Relaxed structures from a DFT study of Cl substituting for Al at the Σ5 (310)[001] symmetric tilt grain boundary in CsCl-type NiAl

They can include metastable forms and reference structures, such as a clean host or a free molecule. Learned potentials proposed many of the starting structures, and made any amorphous part.

A bicrystal and its third vector (Al83ClNi84), relaxed in r2SCAN:
168
Lattice="8.5913 0 0 0 9.056 -0.0104 0 -0.03 26.185" pbc="T T T"
Ni -0.001 1.015 -0.002
Ni 2.868 1.015 -0.002
Al 1.434 5.396 0.005
Al 4.299 5.395 0.005
Al 7.16 5.395 0.005
Ni 0 7.182 1.188
Ni 2.868 7.182 1.188
Ni 5.729 7.182 1.189
Al 1.434 2.706 1.273
Al 4.301 2.705 1.274
Al 7.158 2.705 1.274
Al 1.434 9.046 1.831
Al 4.3 9.048 1.834
Al 7.159 9.048 1.834
Ni 0.001 4.56 2.011
Ni 2.867 4.56 2.011
Ni 5.729 4.562 2.015
Al 1.434 6.327 2.92
Al 4.298 6.327 2.922
Al 7.161 6.327 2.922
Ni 0.001 1.755 2.957
Ni 2.866 1.755 2.957
Ni 5.729 1.762 2.972
Ni 0.002 8.167 3.73
Ni 2.865 8.167 3.73
Ni 5.729 8.169 3.73
Al 1.434 3.609 3.854
Al 4.296 3.61 3.856
Al 7.163 3.61 3.856
Al 1.434 0.883 4.727
Al 4.295 0.882 4.734
Al 7.164 0.882 4.733
Ni 0.004 5.422 4.735
Ni 2.863 5.422 4.736
Ni 5.729 5.426 4.742
Al 1.434 7.256 5.582
Al 4.296 7.26 5.582
Al 7.162 7.26 5.582
Ni 0.009 2.681 5.682
Ni 2.859 2.681 5.682
Ni 5.729 2.679 5.681
Ni 0.013 -0.003 6.524
Ni 2.854 -0.003 6.525
Ni 5.729 -0.003 6.528
Al 4.291 4.509 6.547
Al 7.168 4.509 6.547
Al 1.434 4.508 6.556
Ni 0.004 6.354 7.382
Ni 2.863 6.354 7.382
Ni 5.729 6.355 7.383
Al 1.434 1.786 7.501
Al 4.285 1.776 7.489
Al 7.173 1.776 7.489
Ni 5.729 3.583 8.332
Al 1.434 8.154 8.337
Al 4.282 8.163 8.315
Al 7.177 8.163 8.315
Ni 0.005 3.604 8.397
Ni 2.862 3.604 8.397
Al 1.434 5.447 9.229
Al 4.325 5.44 9.203
Al 7.133 5.44 9.204
Ni 5.729 0.85 9.332
Ni 0.027 0.867 9.36
Ni 2.84 0.867 9.36
Ni 2.888 7.288 10.067
Ni 5.729 7.316 10.057
Ni 8.57 7.288 10.067
Al 1.434 2.706 10.21
Al 4.329 2.651 10.166
Al 7.13 2.651 10.167
Ni 3.131 4.456 11.02
Ni 8.328 4.456 11.02
Ni 5.729 4.461 11.113
Al 4.287 9.03 11.213
Al 7.172 9.03 11.213
Al 1.434 8.931 11.305
Al 4.339 6.401 11.8
Al 7.12 6.402 11.8
Ni 0 1.825 11.925
Ni 2.867 1.825 11.925
Ni 5.729 1.794 11.941
Cl 1.434 5.319 12.122
Al 4.323 3.607 13.128
Al 7.136 3.607 13.128
Ni 5.729 8.077 13.119
Ni 2.996 8.14 13.169
Ni 8.462 8.14 13.169
Al 1.434 3.332 13.3
Al 1.433 6.371 14.243
Ni 2.957 1.77 14.312
Ni 5.729 1.809 14.312
Ni 8.501 1.77 14.312
Al 4.3 6.289 14.348
Al 7.158 6.289 14.348
Al 1.433 9.026 14.941
Al 4.333 8.985 15.034
Al 7.125 8.985 15.034
Ni 0.006 4.448 15.135
Ni 2.861 4.448 15.135
Ni 5.729 4.437 15.134
Al 1.434 2.652 16.028
Ni 0.02 7.226 16.032
Ni 2.846 7.226 16.032
Al 4.305 2.677 16.058
Al 7.153 2.677 16.058
Ni 5.729 7.193 16.083
Ni 0.003 0.829 16.85
Ni 2.864 0.829 16.85
Ni 5.729 0.835 16.882
Al 1.433 5.388 16.938
Al 4.291 5.385 16.964
Al 7.168 5.385 16.964
Ni 0.01 3.576 17.844
Ni 2.857 3.576 17.844
Al 1.433 8.108 17.83
Al 4.291 8.102 17.841
Al 7.167 8.102 17.841
Ni 5.729 3.572 17.863
Al 1.434 1.736 18.703
Al 4.291 1.737 18.712
Al 7.167 1.737 18.712
Ni 0.011 6.306 18.786
Ni 2.856 6.306 18.786
Ni 5.729 6.302 18.784
Ni 0.007 8.993 19.631
Ni 2.86 8.993 19.631
Ni 5.729 8.999 19.629
Al 1.434 4.48 19.657
Al 4.292 4.48 19.658
Al 7.166 4.48 19.658
Ni 0.004 2.645 20.51
Ni 2.863 2.645 20.51
Ni 5.729 2.646 20.515
Al 1.434 7.21 20.598
Al 4.298 7.211 20.593
Al 7.161 7.211 20.593
Al 1.434 0.833 21.446
Al 4.297 0.832 21.442
Al 7.162 0.832 21.442
Ni 0.004 5.389 21.473
Ni 2.863 5.389 21.473
Ni 5.729 5.389 21.461
Al 1.434 3.567 22.339
Al 4.297 3.569 22.339
Al 7.161 3.569 22.339
Ni 0.002 8.115 22.449
Ni 2.865 8.114 22.449
Ni 5.729 8.117 22.451
Ni 0 1.709 23.215
Ni 2.868 1.709 23.215
Ni 5.729 1.712 23.213
Al 1.434 6.287 23.283
Al 4.299 6.287 23.279
Al 7.16 6.287 23.279
Ni 0.002 4.517 24.185
Ni 2.866 4.517 24.185
Ni 5.729 4.518 24.187
Al 1.434 9.001 24.321
Al 4.297 9.001 24.318
Al 7.161 9.001 24.318
Al 1.434 2.653 24.908
Al 4.298 2.655 24.91
Al 7.161 2.655 24.91
Ni 0 7.146 25.014
Ni 2.868 7.146 25.014
Ni 5.729 7.147 25.014
Ni 5.729 0.982 26.177
